Relaxed structures from a DFT study of atomic H adsorbed on Rh(111) precovered with 1.9 (Cp) per nm²

They can include metastable forms and reference structures, such as a clean host or a free molecule. Learned potentials proposed many of the starting structures, and made any amorphous part.

A slab (C15H16Rh100), relaxed in rev-vdW-DF2 with the first 50 atoms held:
131
Lattice="13.4753 0 0 -6.7377 11.67 0 0 0 22.5" pbc="T T F"
Rh 0 1.556 6
Rh 2.695 1.556 6
Rh 5.39 1.556 6
Rh 8.085 1.556 6
Rh 10.78 1.556 6
Rh -1.347 3.89 6
Rh 1.348 3.89 6
Rh 4.043 3.89 6
Rh 6.738 3.89 6
Rh 9.433 3.89 6
Rh -2.695 6.224 6
Rh 0 6.224 6
Rh 2.695 6.224 6
Rh 5.39 6.224 6
Rh 8.085 6.224 6
Rh -4.043 8.558 6
Rh -1.347 8.558 6
Rh 1.348 8.558 6
Rh 4.043 8.558 6
Rh 6.738 8.558 6
Rh -5.39 10.892 6
Rh -2.695 10.892 6
Rh 0 10.892 6
Rh 2.695 10.892 6
Rh 5.39 10.892 6
Rh 1.348 0.778 8.2
Rh 4.043 0.778 8.2
Rh 6.738 0.778 8.2
Rh 9.433 0.778 8.2
Rh 12.128 0.778 8.2
Rh 0 3.112 8.2
Rh 2.695 3.112 8.2
Rh 5.39 3.112 8.2
Rh 8.085 3.112 8.2
Rh 10.78 3.112 8.2
Rh -1.347 5.446 8.2
Rh 1.348 5.446 8.2
Rh 4.043 5.446 8.2
Rh 6.738 5.446 8.2
Rh 9.433 5.446 8.2
Rh -2.695 7.78 8.2
Rh 0 7.78 8.2
Rh 2.695 7.78 8.2
Rh 5.39 7.78 8.2
Rh 8.085 7.78 8.2
Rh -4.043 10.114 8.2
Rh -1.347 10.114 8.2
Rh 1.348 10.114 8.2
Rh 4.043 10.114 8.2
Rh 6.738 10.114 8.2
Rh 2.681 0.004 10.381
Rh 5.384 0 10.354
Rh 8.089 0.01 10.364
Rh 10.79 0.01 10.382
Rh 1.346 2.346 10.372
Rh 4.043 2.348 10.376
Rh 6.747 2.334 10.359
Rh 9.435 2.334 10.372
Rh 12.118 2.327 10.373
Rh 0.006 4.656 10.382
Rh 2.697 4.666 10.372
Rh 5.387 4.659 10.381
Rh 8.099 4.67 10.377
Rh 10.769 4.662 10.377
Rh -4.046 7.009 10.361
Rh -1.345 6.995 10.363
Rh 1.355 6.994 10.37
Rh 4.039 6.995 10.361
Rh 6.729 7.01 10.381
Rh -2.703 9.331 10.365
Rh 0.002 9.335 10.364
Rh 2.698 9.34 10.358
Rh 5.403 9.326 10.374
Rh 8.083 9.336 10.372
Rh -6.725 11.665 10.37
Rh 2.695 1.543 12.508
Rh 5.403 1.547 12.514
Rh -0.003 1.553 12.509
Rh -1.34 3.898 12.506
Rh 6.725 3.892 12.507
Rh -2.707 6.235 12.521
Rh -0.032 6.218 12.534
Rh 5.399 6.234 12.512
Rh 8.086 6.208 12.51
Rh -1.365 8.572 12.55
Rh 4.03 8.55 12.519
Rh -2.665 10.912 12.508
Rh -0.007 10.901 12.527
Rh 2.69 10.861 12.509
Rh 5.376 10.895 12.506
Rh 8.07 1.542 12.601
Rh 2.698 6.235 12.598
Rh -4.028 8.553 12.589
Rh 1.37 8.583 12.552
Rh 10.785 1.538 12.698
Rh 1.333 3.884 12.7
Rh 4.059 3.888 12.699
Rh 9.427 3.903 12.709
Rh 6.726 8.546 12.706
Rh -5.382 10.906 12.7
H 0.006 7.802 13.527
C 8.56 1.818 14.641
C 2.679 5.667 14.639
C -4.496 8.838 14.633
C 9.918 1.236 14.698
C 10.884 2.3 14.734
C 8.742 3.283 14.706
C 1.975 3.401 14.734
C 3.452 3.422 14.735
C 10.148 3.583 14.738
C 1.512 4.762 14.702
C 3.871 4.797 14.702
C 7.625 8.251 14.699
C 6.653 9.309 14.74
C -4.685 10.303 14.696
C -6.092 10.594 14.737
H 10.102 0.224 15.063
H 11.892 2.209 15.14
H 1.405 2.562 15.137
H 4.048 2.602 15.137
H 7.964 3.951 15.079
H 10.577 4.5 15.144
H 0.54 5.091 15.074
H 4.836 5.153 15.067
H 7.446 7.238 15.066
H 5.646 9.21 15.149
H -3.906 10.974 15.062
H -6.526 11.508 15.147
H 7.736 1.341 15.184
H 2.662 6.622 15.177
H -3.665 8.37 15.173

A slab (C15H16Rh100), relaxed in rev-vdW-DF2 with the first 50 atoms held:
131
Lattice="13.4753 0 0 -6.7377 11.67 0 0 0 22.5" pbc="T T F"
Rh 0 1.556 6
Rh 2.695 1.556 6
Rh 5.39 1.556 6
Rh 8.085 1.556 6
Rh 10.78 1.556 6
Rh -1.347 3.89 6
Rh 1.348 3.89 6
Rh 4.043 3.89 6
Rh 6.738 3.89 6
Rh 9.433 3.89 6
Rh -2.695 6.224 6
Rh 0 6.224 6
Rh 2.695 6.224 6
Rh 5.39 6.224 6
Rh 8.085 6.224 6
Rh -4.043 8.558 6
Rh -1.347 8.558 6
Rh 1.348 8.558 6
Rh 4.043 8.558 6
Rh 6.738 8.558 6
Rh -5.39 10.892 6
Rh -2.695 10.892 6
Rh 0 10.892 6
Rh 2.695 10.892 6
Rh 5.39 10.892 6
Rh 1.348 0.778 8.2
Rh 4.043 0.778 8.2
Rh 6.738 0.778 8.2
Rh 9.433 0.778 8.2
Rh 12.128 0.778 8.2
Rh 0 3.112 8.2
Rh 2.695 3.112 8.2
Rh 5.39 3.112 8.2
Rh 8.085 3.112 8.2
Rh 10.78 3.112 8.2
Rh -1.347 5.446 8.2
Rh 1.348 5.446 8.2
Rh 4.043 5.446 8.2
Rh 6.738 5.446 8.2
Rh 9.433 5.446 8.2
Rh -2.695 7.78 8.2
Rh 0 7.78 8.2
Rh 2.695 7.78 8.2
Rh 5.39 7.78 8.2
Rh 8.085 7.78 8.2
Rh -4.043 10.114 8.2
Rh -1.347 10.114 8.2
Rh 1.348 10.114 8.2
Rh 4.043 10.114 8.2
Rh 6.738 10.114 8.2
Rh 0.006 0.01 10.379
Rh 5.382 0.003 10.368
Rh 8.079 0 10.354
Rh 10.783 0.016 10.372
Rh -1.346 2.333 10.372
Rh 1.338 2.326 10.376
Rh 4.041 2.346 10.373
Rh 6.737 2.348 10.376
Rh 9.445 2.328 10.368
Rh -2.689 4.671 10.367
Rh -0.005 4.665 10.366
Rh 2.702 4.656 10.38
Rh 5.392 4.665 10.373
Rh 8.081 4.66 10.381
Rh -1.351 7.013 10.369
Rh 1.351 6.995 10.363
Rh 4.05 6.993 10.369
Rh 6.733 6.995 10.36
Rh 9.425 7.011 10.379
Rh -5.378 9.327 10.376
Rh -2.695 9.333 10.372
Rh -0.011 9.326 10.375
Rh 2.697 9.336 10.362
Rh 5.392 9.342 10.358
Rh -4.036 11.668 10.361
Rh 2.69 1.542 12.515
Rh 5.388 1.532 12.509
Rh 8.088 1.538 12.513
Rh 1.355 3.897 12.508
Rh 9.419 3.892 12.505
Rh -2.695 6.2 12.506
Rh -0.004 6.218 12.518
Rh 2.665 6.214 12.535
Rh 8.091 6.231 12.509
Rh 1.337 8.566 12.547
Rh 6.725 8.553 12.52
Rh -5.402 10.896 12.507
Rh 0.028 10.906 12.51
Rh 2.681 10.895 12.523
Rh 5.383 10.862 12.505
Rh -1.349 3.908 12.611
Rh 5.397 6.234 12.599
Rh 4.066 8.58 12.552
Rh -2.695 10.909 12.604
Rh 10.763 1.548 12.699
Rh 0.011 1.55 12.701
Rh 4.029 3.882 12.699
Rh 6.752 3.882 12.7
Rh -4.063 8.554 12.706
Rh -1.334 8.557 12.687
H 2.708 7.793 13.529
C -1.351 3.33 14.643
C 5.398 5.667 14.64
C -2.692 10.336 14.639
C -0.617 1.072 14.732
C 11.381 1.075 14.732
C -0.172 2.438 14.702
C 10.943 2.443 14.702
C 4.651 3.414 14.732
C 6.129 3.408 14.733
C 4.215 4.783 14.699
C 6.574 4.774 14.703
C -3.421 8.077 14.732
C -1.944 8.084 14.726
C -3.869 9.444 14.703
C -1.508 9.452 14.693
H -0.039 0.24 15.136
H 10.796 0.244 15.13
H 4.066 2.586 15.136
H 6.708 2.574 15.133
H 0.795 2.777 15.077
H 9.975 2.784 15.074
H 3.248 5.131 15.068
H 7.544 5.111 15.075
H -3.998 7.246 15.14
H -1.352 7.258 15.124
H -4.836 9.777 15.082
H -0.537 9.794 15.057
H -1.348 4.275 15.2
H 5.399 6.62 15.179
H -2.692 11.282 15.193

A slab (C15H16Rh100), relaxed in rev-vdW-DF2 with the first 50 atoms held:
131
Lattice="13.4753 0 0 -6.7377 11.67 0 0 0 22.5" pbc="T T F"
Rh 0 1.556 6
Rh 2.695 1.556 6
Rh 5.39 1.556 6
Rh 8.085 1.556 6
Rh 10.78 1.556 6
Rh -1.347 3.89 6
Rh 1.348 3.89 6
Rh 4.043 3.89 6
Rh 6.738 3.89 6
Rh 9.433 3.89 6
Rh -2.695 6.224 6
Rh 0 6.224 6
Rh 2.695 6.224 6
Rh 5.39 6.224 6
Rh 8.085 6.224 6
Rh -4.043 8.558 6
Rh -1.347 8.558 6
Rh 1.348 8.558 6
Rh 4.043 8.558 6
Rh 6.738 8.558 6
Rh -5.39 10.892 6
Rh -2.695 10.892 6
Rh 0 10.892 6
Rh 2.695 10.892 6
Rh 5.39 10.892 6
Rh 1.348 0.778 8.2
Rh 4.043 0.778 8.2
Rh 6.738 0.778 8.2
Rh 9.433 0.778 8.2
Rh 12.128 0.778 8.2
Rh 0 3.112 8.2
Rh 2.695 3.112 8.2
Rh 5.39 3.112 8.2
Rh 8.085 3.112 8.2
Rh 10.78 3.112 8.2
Rh -1.347 5.446 8.2
Rh 1.348 5.446 8.2
Rh 4.043 5.446 8.2
Rh 6.738 5.446 8.2
Rh 9.433 5.446 8.2
Rh -2.695 7.78 8.2
Rh 0 7.78 8.2
Rh 2.695 7.78 8.2
Rh 5.39 7.78 8.2
Rh 8.085 7.78 8.2
Rh -4.043 10.114 8.2
Rh -1.347 10.114 8.2
Rh 1.348 10.114 8.2
Rh 4.043 10.114 8.2
Rh 6.738 10.114 8.2
Rh 2.698 4.665 10.347
Rh 10.777 4.666 10.346
Rh 2.696 -0.001 10.38
Rh 5.38 0.004 10.374
Rh 1.353 2.317 10.383
Rh 4.042 2.327 10.373
Rh 6.736 2.337 10.369
Rh 9.441 2.328 10.371
Rh 12.118 2.323 10.374
Rh -0.002 4.662 10.354
Rh 5.387 4.682 10.372
Rh 8.081 4.677 10.371
Rh -1.351 7.006 10.359
Rh 1.352 7.006 10.361
Rh 4.058 7.005 10.379
Rh 6.74 7.003 10.373
Rh 9.42 7 10.373
Rh -2.702 9.349 10.386
Rh 0 9.339 10.356
Rh 2.704 9.34 10.37
Rh 5.396 9.34 10.392
Rh 8.076 9.335 10.366
Rh 1.352 11.665 10.361
Rh 4.044 11.668 10.373
Rh 6.725 11.657 10.377
Rh 0.006 1.579 12.502
Rh 8.061 1.574 12.502
Rh -1.351 3.912 12.517
Rh 1.337 3.904 12.52
Rh 4.019 3.914 12.513
Rh 6.733 3.866 12.502
Rh 9.451 3.899 12.511
Rh -2.689 6.206 12.521
Rh 2.682 6.208 12.523
Rh 4.014 8.537 12.501
Rh -4.019 8.55 12.505
Rh -1.363 8.553 12.546
Rh -5.409 10.878 12.514
Rh 0.013 10.886 12.512
Rh 5.4 1.565 12.589
Rh -0.003 6.191 12.556
Rh 1.357 8.563 12.552
Rh 6.75 8.557 12.604
Rh 2.666 10.893 12.592
Rh 2.676 1.578 12.703
Rh 10.771 1.585 12.697
Rh 5.374 6.211 12.705
Rh 8.108 6.212 12.69
Rh -2.695 10.87 12.698
Rh 5.385 10.892 12.699
H 0.009 7.77 13.536
C 4.916 1.273 14.631
C 6.758 7.964 14.642
C 3.112 11.223 14.631
C 2.589 0.81 14.729
C 10.066 1.014 14.692
C 11.479 1.28 14.733
C 3.565 1.864 14.696
C 6.035 5.699 14.724
C 7.512 5.71 14.72
C 5.582 7.064 14.703
C 7.943 7.081 14.695
C 4.453 10.613 14.689
C -3.423 11.191 14.727
C -2.015 11.478 14.693
C 5.446 11.651 14.733
H 9.303 1.703 15.06
H 11.926 2.191 15.134
H 3.379 2.875 15.065
H 5.459 4.867 15.132
H 8.105 4.884 15.115
H 4.612 7.378 15.093
H 8.913 7.421 15.064
H 4.606 9.604 15.069
H -3.852 10.278 15.143
H -1.243 10.8 15.062
H 1.593 0.923 15.156
H 5.747 1.738 15.172
H 6.764 8.898 15.216
H 2.277 10.765 15.173
H 6.441 11.526 15.164

A slab (C15H16Rh100), relaxed in rev-vdW-DF2 with the first 50 atoms held:
131
Lattice="13.4753 0 0 -6.7377 11.67 0 0 0 22.5" pbc="T T F"
Rh 0 1.556 6
Rh 2.695 1.556 6
Rh 5.39 1.556 6
Rh 8.085 1.556 6
Rh 10.78 1.556 6
Rh -1.347 3.89 6
Rh 1.348 3.89 6
Rh 4.043 3.89 6
Rh 6.738 3.89 6
Rh 9.433 3.89 6
Rh -2.695 6.224 6
Rh 0 6.224 6
Rh 2.695 6.224 6
Rh 5.39 6.224 6
Rh 8.085 6.224 6
Rh -4.043 8.558 6
Rh -1.347 8.558 6
Rh 1.348 8.558 6
Rh 4.043 8.558 6
Rh 6.738 8.558 6
Rh -5.39 10.892 6
Rh -2.695 10.892 6
Rh 0 10.892 6
Rh 2.695 10.892 6
Rh 5.39 10.892 6
Rh 1.348 0.778 8.2
Rh 4.043 0.778 8.2
Rh 6.738 0.778 8.2
Rh 9.433 0.778 8.2
Rh 12.128 0.778 8.2
Rh 0 3.112 8.2
Rh 2.695 3.112 8.2
Rh 5.39 3.112 8.2
Rh 8.085 3.112 8.2
Rh 10.78 3.112 8.2
Rh -1.347 5.446 8.2
Rh 1.348 5.446 8.2
Rh 4.043 5.446 8.2
Rh 6.738 5.446 8.2
Rh 9.433 5.446 8.2
Rh -2.695 7.78 8.2
Rh 0 7.78 8.2
Rh 2.695 7.78 8.2
Rh 5.39 7.78 8.2
Rh 8.085 7.78 8.2
Rh -4.043 10.114 8.2
Rh -1.347 10.114 8.2
Rh 1.348 10.114 8.2
Rh 4.043 10.114 8.2
Rh 6.738 10.114 8.2
Rh 8.081 0.002 10.369
Rh 10.778 0.012 10.371
Rh 1.346 2.334 10.356
Rh 4.048 2.34 10.356
Rh 6.747 2.33 10.365
Rh 9.434 2.335 10.372
Rh 12.113 2.329 10.373
Rh -0.007 4.668 10.365
Rh 2.697 4.68 10.366
Rh 5.399 4.679 10.381
Rh 8.1 4.665 10.373
Rh 10.769 4.67 10.381
Rh -4.042 7.013 10.372
Rh -1.347 7.013 10.378
Rh 1.356 7.001 10.362
Rh 4.046 7.002 10.372
Rh 6.728 6.995 10.372
Rh -2.692 9.334 10.372
Rh -0.003 9.326 10.382
Rh 2.707 9.338 10.377
Rh 5.378 9.33 10.376
Rh 8.091 9.32 10.378
Rh -6.735 11.664 10.355
Rh -4.033 11.662 10.362
Rh -1.349 11.663 10.362
Rh 0.017 1.536 12.514
Rh 2.694 1.564 12.521
Rh 5.386 1.556 12.521
Rh -1.336 3.894 12.535
Rh 4.041 3.855 12.511
Rh 6.726 3.894 12.508
Rh -2.706 6.222 12.502
Rh 0.014 6.242 12.549
Rh 8.083 6.224 12.511
Rh 1.336 8.566 12.51
Rh 6.749 8.569 12.507
Rh -5.412 10.909 12.509
Rh 0.017 10.91 12.513
Rh 2.7 10.88 12.509
Rh 5.4 10.905 12.517
Rh 8.067 1.547 12.611
Rh 1.367 3.867 12.558
Rh 2.694 6.219 12.591
Rh -2.698 10.917 12.6
Rh 10.793 1.545 12.694
Rh 9.429 3.905 12.7
Rh 5.399 6.209 12.7
Rh -4.06 8.563 12.703
Rh -1.333 8.563 12.697
Rh 4.043 8.574 12.706
H 0.023 4.683 13.534
C 8.569 1.836 14.644
C 3.174 6.49 14.635
C -2.703 10.353 14.639
C 9.927 1.255 14.702
C 10.895 2.317 14.731
C 8.753 3.302 14.702
C 10.159 3.599 14.731
C 4.533 5.914 14.699
C 5.495 6.981 14.735
C 3.35 7.955 14.701
C -3.425 8.092 14.734
C -1.947 8.102 14.733
C 4.755 8.261 14.736
C -3.877 9.457 14.701
C -1.518 9.473 14.7
H 10.115 0.246 15.073
H 11.906 2.224 15.129
H 7.976 3.969 15.078
H 10.594 4.515 15.135
H 4.72 4.903 15.066
H 6.503 6.893 15.142
H -4.001 7.259 15.142
H -1.355 7.278 15.133
H 2.568 8.621 15.071
H 5.18 9.179 15.144
H -4.846 9.793 15.075
H -0.55 9.822 15.065
H 7.746 1.366 15.193
H 2.348 6.009 15.171
H -2.711 11.306 15.181
